Relaxed structures: amorphous SiO2/HfO2 with an oxide layer of 50% B and 50% Ge

Each slab has the added oxide between SiO2 below and HfO2 above. Learned potentials melted, quenched and relaxed it. DFT then relaxed only its middle, for up to 12 steps.

A slab (B4Ge4Hf24O110Si24), relaxed in r2SCAN:
166
Lattice="10.5 0 0 0 10.5 0 0 0 29" pbc="T T F"
O 0.204 5.249 5.263
O 2.096 7.242 5.396
O 9.776 2.42 5.518
O 10 7.893 5.619
O 7.37 8.236 5.601
O 7.091 1.838 5.663
O 4.869 7.239 5.732
O 8.949 10.359 5.727
Si 0.604 6.722 5.883
Si 8.625 1.405 6.149
Si 10.411 3.842 6.1
Si 3.409 7.758 6.241
Si 8.78 8.806 6.2
O 4.255 3.054 6.268
O 3.461 9.398 6.265
Si 6.324 7.329 6.454
Si 5.748 2.313 6.551
O 7.015 5.874 6.643
O 1.421 3.504 6.683
O 9.135 4.276 7.013
O 5.224 0.851 7.072
Si 2.862 2.906 7.189
Si 3.783 0.12 7.297
O 2.651 1.291 7.259
O 6.499 3.457 7.423
Si 7.624 4.631 7.467
O 0.657 6.54 7.501
O 3.221 7.095 7.719
O 8.755 1.414 7.793
O 8.639 8.682 7.848
O 6.136 8.044 7.917
Si 1.826 6.92 8.542
O 3.176 3.6 8.648
Si 7.291 8.768 8.807
O 3.758 9.966 8.758
O 7.843 4.937 9.031
O 7.026 10.352 9.055
Si 8.044 1.136 9.226
O 1.704 8.273 9.381
O 1.808 5.643 9.547
O 1.256 0.199 9.697
Si 2.489 9.645 9.742
O 7.245 2.437 9.797
Si 2.555 4.281 9.983
O 7.582 8.007 10.172
O 9.261 0.925 10.255
Si 7.567 3.953 10.313
Si 0.111 0.287 10.843
O 1.647 3.2 10.796
O 3.634 4.705 11.11
O 6.362 4.639 11.157
O 3.065 9.675 11.246
O 8.768 3.83 11.425
O 5.53 8.861 11.519
O 10.146 9.38 11.503
O 3.421 7.227 11.683
Si 7.026 8.298 11.658
O 0.763 1.148 12.045
Si 1.902 2.282 12.13
Si 4.019 8.673 12.068
O 3.462 1.783 12.237
Si 3.519 5.76 12.327
O 7.12 6.9 12.428
O 7.947 9.354 12.448
Si 6.419 5.463 12.56
B 9.309 9.369 12.595
Si 8.779 3.914 13.054
O 4.931 5.703 13.115
O 2.225 5.544 13.285
O 10.11 4.746 13.45
O 1.597 3.049 13.528
O 7.404 4.645 13.56
O 6.148 1.307 13.669
Ge 4.428 1.82 13.711
O 4.043 8.847 13.653
O 9.865 9.419 13.821
O 8.72 2.489 13.852
Si 1.141 4.534 13.944
O 4.572 3.44 14.249
Ge 7.405 1.804 14.802
O 3.619 0.804 14.879
Ge 4.176 9.669 15.18
O 1.14 4.773 15.54
Ge 9.479 9.715 15.485
O 8.238 0.568 15.777
O 5.791 9.74 15.806
O 5.377 6.094 15.976
O 6.765 2.895 16.097
Hf 4.954 4.094 16.052
O 0.533 9.921 16.12
O 3.142 8.868 16.293
O 8.46 8.6 16.366
O 3.394 3.169 16.772
B 0.601 4.525 16.758
B 5.066 6.781 17.074
Hf 7.001 9.509 17.316
O 0.42 3.305 17.355
O 0.256 5.532 17.625
Hf 1.859 9.626 17.605
O 5.772 7.83 17.712
O 4.013 6.337 17.874
O 6.368 0.906 18.098
O 5.547 4.123 18.053
O 0.642 7.992 18.077
O 3.378 0.557 18.202
O 0.866 0.867 18.159
Hf 2.233 2.425 18.191
Hf 7.076 2.825 18.295
Hf 1.989 6.499 18.685
O 2.298 4.466 18.823
O 8.726 9.824 18.91
O 8.911 2.454 18.957
O 8.039 4.735 19.034
O 2.925 8.425 19.017
O 8.113 7.073 19.247
Hf 10.166 4.237 19.262
B 7.426 5.929 19.369
Hf 4.846 0.904 19.511
Hf 9.789 8.126 19.522
Hf 9.995 0.832 19.551
Hf 4.252 4.446 19.627
Hf 4.656 7.743 19.577
O 3.565 2.544 19.76
O 6.114 5.992 19.935
O 0.707 2.643 20.027
O 6.087 2.572 20.047
O 0.443 6.169 20.04
O 5.617 9.543 19.969
O 0.564 9.639 20.127
O 3.394 6.205 20.25
O 4.721 0.864 21.691
O 9.973 0.865 21.69
O 4.721 4.364 21.692
O 9.972 4.363 21.687
O 4.722 7.863 21.689
O 9.971 7.869 21.689
O 2 0.868 21.884
O 7.25 0.861 21.889
O 2 4.367 21.886
O 7.248 4.36 21.886
O 1.999 7.869 21.881
O 7.249 7.865 21.887
Hf 0.886 2.617 22.172
Hf 6.134 2.611 22.175
Hf 0.885 6.119 22.169
Hf 6.135 6.113 22.174
Hf 0.883 9.618 22.17
Hf 6.135 9.614 22.175
Hf 3.469 0.865 23.276
Hf 8.723 0.863 23.277
Hf 3.471 4.366 23.277
Hf 8.722 4.362 23.273
Hf 3.469 7.867 23.272
Hf 8.722 7.866 23.275
O 4.766 2.614 23.649
O 10.017 2.617 23.645
O 4.768 6.118 23.648
O 10.018 6.118 23.642
O 4.76 9.614 23.643
O 10.013 9.618 23.645
O 2.324 2.618 23.701
O 7.575 2.614 23.703
O 2.325 6.119 23.696
O 7.577 6.112 23.698
O 2.319 9.618 23.7
O 7.571 9.614 23.708

A slab (B4Ge4Hf24O110Si24), relaxed in r2SCAN:
166
Lattice="10.5 0 0 0 10.5 0 0 0 29" pbc="T T F"
O 7.592 0.254 5.316
O 5.003 0.852 5.307
O 8.409 8.034 5.322
O 10.147 10.115 5.542
O 2.281 0.068 5.593
O 7.334 5.437 5.694
O 4.732 4.597 5.756
Si 8.635 9.6 5.844
O 6.743 2.852 5.862
Si 6.46 1.243 5.977
O 2.041 4.934 6.03
Si 3.574 0.929 6.105
O 3.147 2.494 6.06
O 9.927 5.965 6.127
Si 8.407 6.592 6.152
Si 6.264 4.363 6.312
Si 3.355 4.049 6.445
Si 0.918 10.482 6.491
Si 0.693 5.272 6.898
O 0.814 1.424 7.213
O 8.428 9.501 7.453
O 3.861 0.274 7.581
O 6.341 0.931 7.569
O 0.218 3.897 7.562
O 7.872 6.981 7.644
O 0.94 9.397 7.695
O 5.873 8.886 7.76
O 6.105 4.55 7.943
O 3.555 4.084 8.07
O 1.153 6.205 8.125
Si 7.405 8.448 8.149
Si 5.293 10.36 8.221
Si 0.314 2.493 8.303
O 9.287 2.164 8.697
Si 4.897 4.13 8.984
Si 0.393 9.375 9.216
O 10.373 7.894 9.509
O 1.305 2.491 9.61
O 9.684 10.33 9.613
Si 0.826 6.612 9.681
O 7.553 8.355 9.739
O 5.296 2.811 9.797
O 5.077 10.269 9.828
Si 8.849 1.153 9.881
O 4.745 5.393 9.977
O 7.308 0.802 10.056
O 1.57 9.723 10.226
O 10.418 5.643 10.628
O 2.126 6.936 10.603
Si 6.14 0.186 10.986
Si 1.955 2.504 11.113
O 9.227 1.724 11.327
O 3.342 3.306 11.328
Si 7.359 7.972 11.284
Si 4.914 2.842 11.391
Si 5.189 5.659 11.505
O 6.39 6.715 11.504
O 2.497 1.076 11.62
Si 1.893 10.092 11.762
O 5.45 1.38 11.896
O 8.735 7.317 11.926
O 6.726 9.403 11.855
O 8.626 4.457 11.951
Si 9.495 5.869 11.966
O 0.878 3.217 12.103
O 5.575 4.169 12.105
Si 2.739 7.34 12.071
O 2.99 8.948 12.153
Ge 9.656 3.086 12.264
O 4.025 6.41 12.313
O 0.683 10.267 12.819
O 1.786 7.065 13.339
O 10.257 5.636 13.386
O 9.479 2.242 13.828
O 7.113 2.307 13.934
Si 1.124 5.904 14.239
B 8.268 1.672 14.258
O 2.106 4.605 14.309
Hf 0.272 0.558 14.613
O 4.309 2.808 14.621
O 1.794 1.778 14.886
O 8.474 0.535 14.982
Ge 5.943 2.702 15.176
Ge 2.68 3.228 15.213
O 4.305 9.276 15.294
O 0.52 9.332 15.436
O 0.784 6.386 15.755
O 3.521 7.056 15.775
B 3.507 8.413 15.951
O 6.559 4.016 16.086
O 10.468 3.742 16.226
O 6.212 1.341 16.3
O 10.142 1.365 16.624
Hf 4.877 10.435 16.794
O 2.715 3.8 16.906
B 0.099 2.598 16.956
B 3.49 6.376 16.976
Hf 0.574 8.22 16.997
O 2.794 8.929 17.064
Hf 8.182 0.528 17.176
O 6.697 9.552 17.31
O 3.41 1.122 17.426
Hf 0.829 5.019 17.542
O 4.545 5.856 17.59
O 9.367 9.462 17.611
Ge 6.832 3.82 17.828
O 2.337 6.443 17.815
O 10.013 6.692 17.881
O 7.438 5.439 18.021
O 8.188 2.57 18.068
O 0.719 2.819 18.208
O 5.349 3.164 18.531
Hf 3.409 2.755 18.669
O 0.924 9.111 18.815
O 4.747 9.94 18.82
Hf 2.765 9.856 19.061
Hf 8.737 6.055 19.326
Hf 6.455 9.091 19.308
O 7.851 0.182 19.371
O 10.408 4.813 19.365
Hf 3.92 6.324 19.479
O 5.605 7.366 19.501
Hf 9.653 2.917 19.664
Hf 9.709 9.717 19.673
O 3.014 4.448 19.812
O 2.76 1.146 19.917
O 8.299 8.019 19.933
O 10.169 1.038 19.993
O 2.961 8.001 19.97
O 8.118 4.239 20.078
O 1.205 2.669 21.582
O 6.454 2.672 21.593
O 1.202 6.173 21.586
O 6.449 6.175 21.599
O 1.2 9.664 21.582
O 6.448 9.668 21.595
O 3.734 2.668 21.783
O 8.981 2.67 21.787
O 3.732 6.168 21.78
O 8.978 6.17 21.787
O 3.729 9.665 21.788
O 8.977 9.665 21.791
Hf 2.62 0.916 22.065
Hf 7.868 0.917 22.076
Hf 2.618 4.417 22.064
Hf 7.866 4.418 22.079
Hf 2.615 7.916 22.067
Hf 7.862 7.918 22.081
Hf 5.203 2.666 23.177
Hf 10.458 2.666 23.17
Hf 5.198 6.167 23.18
Hf 10.453 6.166 23.172
Hf 5.202 9.665 23.18
Hf 10.457 9.664 23.172
O 1.251 0.914 23.536
O 6.498 0.919 23.548
O 1.252 4.413 23.539
O 1.251 7.919 23.546
O 4.056 0.918 23.599
O 9.311 0.918 23.599
O 4.055 4.42 23.596
O 6.498 4.415 23.554
O 9.31 4.42 23.601
O 4.055 7.914 23.599
O 6.498 7.922 23.559
O 9.309 7.914 23.603

A slab (B4Ge4Hf24O110Si24), relaxed in r2SCAN:
166
Lattice="10.5 0 0 0 10.5 0 0 0 29" pbc="T T F"
O 1.678 7.81 5.213
O 2.26 10.498 5.446
O 1.025 2.388 5.656
O 1.518 5.007 5.711
O 9.948 6.637 5.679
O 4.038 8.484 5.865
O 7.526 5.428 5.984
Si 1.042 6.544 5.995
Si 2.509 8.99 5.971
Si 2.102 1.363 6.321
O 3.497 2.172 6.311
O 5.216 6.1 6.346
O 5.747 3.474 6.386
Si 0.705 3.779 6.431
O 9.637 4.157 6.404
O 5.687 0.768 6.471
Si 9.001 5.64 6.533
Si 6.244 4.941 6.832
Si 4.978 2.168 6.926
Si 4.938 7.596 6.874
O 6.199 8.6 7.146
O 2.074 9.091 7.524
O 1.365 6.654 7.594
Si 6.011 10.142 7.613
O 1.629 1.094 7.87
O 0.963 3.523 8.033
O 8.922 6.267 8.025
O 4.189 7.248 8.242
O 7.383 0.137 8.28
O 9.574 1.588 8.329
O 6.573 4.87 8.439
Si 1.471 7.997 8.519
O 4.911 2.234 8.569
O 4.709 10.22 8.638
Si 0.591 2.062 8.673
O 10.448 8.305 8.946
Si 8.236 1.189 9.148
Si 9.46 7.055 9.324
O 7.519 2.624 9.407
Si 4.537 1.004 9.638
Si 3.701 6.868 9.711
Si 6.852 4.037 9.784
O 3.391 5.298 9.854
O 2.344 7.752 9.862
O 8.29 7.809 10.163
O 0.773 2.122 10.276
O 3.182 0.442 10.428
O 10.157 5.956 10.359
O 8.563 0.517 10.565
O 7.849 4.951 10.633
O 5.525 3.979 10.686
O 5.666 1.193 10.763
O 3.231 2.905 10.877
O 4.771 7.185 10.868
Si 4.005 4.338 11.012
B 3.251 10.021 11.434
Si 1.761 2.531 11.487
Si 9.12 5.371 11.498
Si 8.264 8.018 11.776
O 4.454 9.519 11.849
Si 5.164 8.101 12.129
O 2.131 9.652 12.15
Si 8.583 0.279 12.157
O 6.745 8.237 12.192
O 1.348 3.863 12.301
O 9.151 9.27 12.318
Ge 6.029 1.557 12.416
O 8.834 6.662 12.442
O 9.401 4.171 12.529
O 3.819 4.971 12.49
O 7.114 2.932 12.581
O 1.759 1.419 12.655
O 9.375 1.531 12.826
B 1.543 0.109 12.921
O 7.117 0.27 12.866
Si 8.617 2.931 13.202
O 4.69 1.761 13.453
O 4.743 7.491 13.571
Hf 2.284 4.753 13.722
O 0.781 10.279 14.004
O 0.869 5.905 14.541
B 0.848 9.122 14.716
O 8.541 3.094 14.809
O 2.8 3.405 14.958
Si 5.408 7.293 15.029
O 2.003 8.496 15.016
O 6.326 5.919 15.116
O 8.56 6.65 15.095
O 10.193 8.571 15.238
Hf 4.124 1.979 15.319
Ge 10.267 6.834 15.429
O 6.301 8.559 15.539
B 7.598 5.856 15.587
O 3.933 0.076 15.768
O 4.17 7.116 16.069
O 5.843 2.434 16.176
Hf 7.768 3.023 16.612
Hf 3.066 9.046 16.577
O 7.951 5.101 16.721
O 10.328 6.322 17.209
Hf 6.452 9.12 17.418
O 3.48 2.083 17.608
O 1.786 10.13 17.652
O 6.652 0.53 17.759
O 9.229 2.442 17.823
O 3.34 4.989 17.821
O 6.412 6.957 17.928
O 4.599 8.804 18.044
O 2.389 7.519 18.115
O 6.586 3.554 18.235
Hf 4.358 6.657 18.194
Hf 8.312 6.57 18.303
O 8.277 8.65 18.294
Hf 5.308 1.856 18.366
Ge 0.986 6.659 18.591
Hf 2.414 0.948 18.943
O 1.43 2.735 19.423
O 10.168 7.522 19.386
Hf 2.999 4.146 19.526
Hf 9.711 9.514 19.609
O 4.23 0.706 19.732
Hf 9.703 2.258 19.697
O 1.332 5.475 19.81
O 0.63 0.412 19.943
O 8.501 0.499 19.93
O 4.901 3.253 19.898
O 7.753 5.553 19.898
Ge 6.649 3.986 19.951
O 4.396 5.831 20.026
O 8.016 2.973 20.353
O 2.771 4.363 21.68
O 6.273 4.363 21.681
O 9.773 4.365 21.683
O 2.773 9.613 21.668
O 6.27 9.616 21.669
O 9.773 9.619 21.667
O 2.772 1.64 21.863
O 6.272 1.64 21.867
O 9.772 1.644 21.864
O 2.773 6.887 21.874
O 6.273 6.888 21.872
O 9.773 6.89 21.863
Hf 4.521 0.524 22.149
Hf 8.022 0.526 22.149
Hf 1.021 0.525 22.15
Hf 1.021 5.773 22.163
Hf 4.522 5.773 22.165
Hf 8.023 5.772 22.165
Hf 9.773 8.361 23.25
Hf 2.772 3.106 23.259
Hf 6.272 3.106 23.261
Hf 9.773 3.106 23.263
Hf 2.773 8.362 23.256
Hf 6.273 8.362 23.255
O 1.023 4.399 23.635
O 4.521 4.399 23.634
O 8.021 4.399 23.637
O 1.021 9.652 23.621
O 4.52 9.653 23.622
O 8.019 9.652 23.618
O 1.022 1.956 23.681
O 4.521 1.957 23.679
O 8.022 1.957 23.683
O 1.018 7.212 23.685
O 4.523 7.212 23.688
O 8.026 7.213 23.685

A slab (B4Ge4Hf24O110Si24), relaxed in r2SCAN:
166
Lattice="10.5 0 0 0 10.5 0 0 0 29" pbc="T T F"
O 0.426 2.668 5.206
O 3.056 2.138 5.328
O 5.72 2.302 5.271
O 8.345 2.953 5.358
O 6.562 4.777 5.837
Si 6.883 3.196 5.966
Si 4.426 1.811 6.119
Si 9.728 3.36 6.066
Si 1.737 2.535 6.162
O 10.031 4.957 6.191
O 4.343 6.039 6.161
O 3.531 8.483 6.239
O 1.696 6.511 6.34
O 4.562 0.267 6.495
Si 3.181 6.99 6.741
O 1.871 3.975 6.93
Si 5.746 5.693 6.885
Si 0.891 5.282 7.032
O 1.403 1.349 7.238
O 6.633 6.939 7.373
Si 4.098 9.515 7.362
O 4.299 2.592 7.542
O 6.863 2.815 7.561
O 9.836 2.84 7.621
O 9.449 0.381 8.096
Si 0.095 1.511 8.193
O 5.412 4.876 8.247
O 5.341 8.984 8.251
Si 5.512 3.273 8.361
O 3.284 7.019 8.376
O 7.892 8.933 8.423
O 2.936 9.624 8.514
O 0.522 5.616 8.57
Si 6.588 8.017 8.578
Si 8.57 10.141 9.237
Si 2.661 8.227 9.319
O 7.491 0.716 9.755
O 0.567 1.597 9.771
O 5.63 2.594 9.812
O 1.155 7.787 9.753
Si 0.521 6.301 10.048
O 6.46 7.339 9.969
O 2.957 3.353 10.195
O 9.391 9.571 10.532
O 9.485 6.296 10.613
Si 6.522 1.59 10.685
Ge 1.953 2.168 10.664
O 3.468 8.52 10.662
O 6.649 4.78 10.855
Si 6.198 6.295 11.123
O 1.364 5.601 11.289
O 5.502 0.575 11.452
O 4.666 6.398 11.529
O 7.442 2.369 11.804
Si 3.929 7.762 11.986
Si 8.807 6.42 12.107
Si 9.026 9.32 12.099
O 2.008 1.283 12.188
O 7.427 9.461 12.203
Ge 7.193 4.005 12.347
O 7.229 6.804 12.257
O 9.49 7.828 12.64
Si 5.965 9.988 12.559
O 4.93 8.777 12.709
O 8.714 4.879 12.753
Si 2.057 5.784 12.766
O 2.651 7.305 12.839
O 9.68 10.494 13.004
O 3.231 4.702 13.085
O 5.847 3.926 13.479
Ge 2.287 1.452 13.904
O 6.05 0.205 13.991
O 0.96 5.704 13.972
Si 4.528 4.707 14.116
O 5.001 6.258 14.245
O 4.025 1.438 14.506
O 1.173 0.174 14.631
Si 9.95 0.189 14.588
B 5.39 1.118 14.727
O 1.715 2.78 14.816
O 8.966 1.377 15.217
B 1 6.271 15.219
O 4.095 8.698 15.308
O 9.609 9.363 15.395
O 4.059 4.074 15.516
Ge 5.225 7.392 15.537
O 1.489 7.503 15.491
O 6.872 7.983 15.577
O 6.153 1.7 15.719
Hf 2.379 9.148 16.11
Si 7.716 1.588 16.32
O 0.516 5.551 16.316
Hf 2.844 2.744 16.486
O 2.832 0.722 16.681
Hf 8.327 8.612 16.663
O 5.01 6.463 16.981
O 7.786 0.177 17.228
O 7.841 2.853 17.309
B 0.196 6.376 17.37
O 9.675 7.253 17.365
O 1.268 2.457 17.828
O 3.261 8.777 17.819
O 0.74 9.548 17.905
O 4.003 3.424 18.209
O 0.989 6.399 18.53
Hf 2.129 0.396 18.574
Hf 5.022 5.428 18.613
O 7.633 8.568 18.559
O 7.188 5.392 18.713
O 4.085 0.384 19.074
B 2.01 5.663 19.204
O 3.214 6.251 19.232
Hf 7.66 0.097 19.348
Hf 7.663 3.365 19.288
O 9.097 1.743 19.448
O 6.385 1.706 19.49
Hf 0.389 2.856 19.641
Hf 0.268 8.359 19.568
Hf 4.199 8.71 19.563
O 5.477 7.085 19.73
Hf 4.384 2.251 19.794
O 1.753 4.519 19.885
Hf 7.572 7.03 19.853
O 2.165 1.766 20.08
O 5.673 4.049 20.122
O 9.362 4.201 20.075
O 9.468 6.99 20.125
O 2.183 9.303 20.112
O 9.377 9.711 20.125
O 5.949 9.651 20.167
O 0.537 3.055 21.748
O 4.039 3.055 21.744
O 7.547 3.053 21.748
O 0.537 8.306 21.737
O 4.038 8.307 21.738
O 7.542 8.302 21.74
O 0.537 0.333 21.931
O 4.041 0.333 21.934
O 7.54 0.33 21.929
O 0.535 5.58 21.94
O 4.037 5.579 21.941
O 7.539 5.579 21.94
Hf 2.285 4.466 22.23
Hf 5.787 4.467 22.232
Hf 9.287 4.462 22.235
Hf 2.287 9.719 22.218
Hf 5.789 9.716 22.221
Hf 9.288 9.713 22.218
Hf 0.537 1.798 23.327
Hf 4.04 1.802 23.326
Hf 7.54 1.795 23.327
Hf 0.536 7.054 23.323
Hf 4.035 7.055 23.324
Hf 7.538 7.052 23.326
O 9.286 0.646 23.747
O 2.288 0.651 23.746
O 5.792 0.651 23.75
O 2.289 3.093 23.701
O 5.787 3.093 23.701
O 9.288 3.09 23.709
O 2.284 8.346 23.69
O 5.784 8.348 23.696
O 9.288 8.345 23.696
O 2.285 5.905 23.754
O 5.787 5.907 23.753
O 9.285 5.903 23.757

A slab (B4Ge4Hf24O110Si24), relaxed in r2SCAN:
166
Lattice="10.5 0 0 0 10.5 0 0 0 29" pbc="T T F"
O 8.34 2.939 5.211
O 9.342 5.638 5.451
O 2.795 9.296 5.641
O 4.373 0.968 5.799
O 0.444 3.66 5.809
O 0.24 7.899 5.775
Si 9.357 4.074 5.897
O 2.63 5.498 5.916
O 7.881 7.636 6.172
O 5.598 9.187 6.221
O 5.832 3.13 6.34
Si 9.432 7.019 6.318
Si 4.148 9.952 6.347
O 2.979 3.093 6.416
Si 1.805 4.212 6.541
O 5.072 6.774 6.509
Si 1.552 8.604 6.514
Si 4.413 2.364 6.648
Si 7.42 2.819 6.62
Si 6.339 7.835 6.786
Si 3.541 6.37 6.964
O 8.438 3.956 7.295
O 2.469 7.542 7.379
O 0.802 9.751 7.378
O 7.462 1.465 7.553
O 9.897 6.681 7.858
O 3.784 10.035 7.939
O 1.189 4.68 7.998
O 4.423 2.023 8.236
O 3.766 5.393 8.239
O 6.7 7.83 8.363
Si 0.62 0.262 8.617
O 9.77 1.144 8.604
O 1.883 1.278 8.617
Si 3.447 0.871 8.801
Si 0.252 5.694 8.859
Si 8.202 1.289 9.007
O 7.836 10.272 9.427
Si 3.256 6.007 9.681
O 1.616 6.284 9.738
O 4.321 7.282 9.805
Si 5.94 7.426 9.769
O 9.568 5.246 9.869
O 7.772 2.35 10.105
O 0.516 10.005 10.115
O 6.804 6.079 10.172
O 8.765 7.737 10.266
O 3.752 0.706 10.392
Si 7.909 9.117 10.541
Si 8.402 6.171 10.569
O 6.35 8.688 10.698
O 3.782 4.984 10.795
Si 7.069 2.395 11.572
O 6.251 3.789 11.589
Si 10.397 10.059 11.636
O 5.949 1.228 11.808
Si 4.298 1.293 11.803
O 8.783 9.741 11.756
Si 4.7 4.233 11.879
O 3.9 2.839 12.058
O 8.545 5.741 12.125
O 10.377 1.104 12.175
O 8.283 2.268 12.644
O 0.663 9.02 12.632
B 9.508 1.775 12.998
O 6.839 7.798 12.963
O 3.6 0.548 13.066
O 4.828 5.256 13.13
Ge 8.077 6.683 13.505
O 5.386 9.499 13.725
B 6.411 8.651 13.937
O 9.525 7.471 14.024
Si 0.526 8.096 13.991
O 1.645 6.919 14.165
O 9.966 2.03 14.275
Si 4.188 10.334 14.397
Si 5.602 5.139 14.562
O 7.136 5.708 14.623
O 5.791 3.526 14.736
O 2.666 3.962 14.948
O 7.061 8.611 15.118
O 7.218 1.016 15.244
O 3.226 9.307 15.156
O 0.685 9.048 15.309
B 10.185 1.616 15.518
O 4.547 1.004 15.56
O 4.616 5.882 15.612
Hf 2.619 5.953 15.574
Ge 5.989 2.12 15.668
O 9.491 5.573 16.246
O 9.526 0.683 16.258
Hf 7.819 9.925 16.314
O 0.641 2.211 16.36
Ge 2.064 3.276 16.397
Ge 2.055 9.086 16.489
B 8.67 6.529 16.74
O 8.894 7.887 16.763
O 1.648 4.844 17.116
O 2.295 7.389 17.12
O 5.83 2.471 17.391
O 6.219 10.111 17.548
O 3.021 2.436 17.642
O 3.224 9.984 17.702
O 7.845 6.029 17.767
O 0.804 9.642 17.787
O 8.508 2.871 17.864
Hf 4.638 0.923 18.036
Hf 9.64 4.65 18.064
Hf 9.866 1.332 18.348
O 8.702 9.979 18.273
Hf 9.937 8.235 18.539
O 0.371 3.235 18.812
O 0.128 6.278 18.779
Hf 7.104 2.877 19.394
Hf 2.086 6.57 19.414
O 6.054 8.023 19.436
Hf 2.147 2.794 19.512
O 5.954 4.527 19.516
Hf 7.04 9.716 19.497
Hf 2.126 9.833 19.478
O 0.922 0.998 19.593
O 6.01 1.082 19.601
Hf 6.924 6.233 19.559
O 3.44 1.102 19.854
O 8.618 1.329 19.948
O 8.54 4.648 19.882
O 2.863 4.699 19.859
O 3.318 8.085 19.915
O 0.874 8.279 19.927
O 8.533 8.084 19.953
O 2.144 2.891 21.585
O 7.396 2.89 21.575
O 2.146 6.389 21.586
O 7.397 6.39 21.575
O 2.144 9.892 21.586
O 7.395 9.891 21.576
O 4.67 2.886 21.78
O 9.923 2.887 21.775
O 4.671 6.385 21.779
O 9.924 6.388 21.773
O 4.67 9.886 21.78
O 9.922 9.886 21.777
Hf 3.557 1.137 22.072
Hf 8.809 1.137 22.06
Hf 3.557 4.636 22.072
Hf 8.809 4.637 22.06
Hf 3.559 8.136 22.07
Hf 8.81 8.136 22.06
Hf 0.892 2.886 23.168
Hf 6.146 2.885 23.162
Hf 0.892 6.386 23.167
Hf 6.146 6.385 23.161
Hf 0.892 9.885 23.168
Hf 6.146 9.885 23.162
O 2.187 1.139 23.544
O 7.439 1.139 23.532
O 2.187 4.636 23.543
O 7.439 4.638 23.53
O 2.187 8.138 23.542
O 7.438 8.137 23.53
O 5 1.135 23.593
O 10.246 1.136 23.588
O 4.999 4.636 23.593
O 10.245 4.637 23.589
O 4.999 8.135 23.593
O 10.245 8.135 23.59
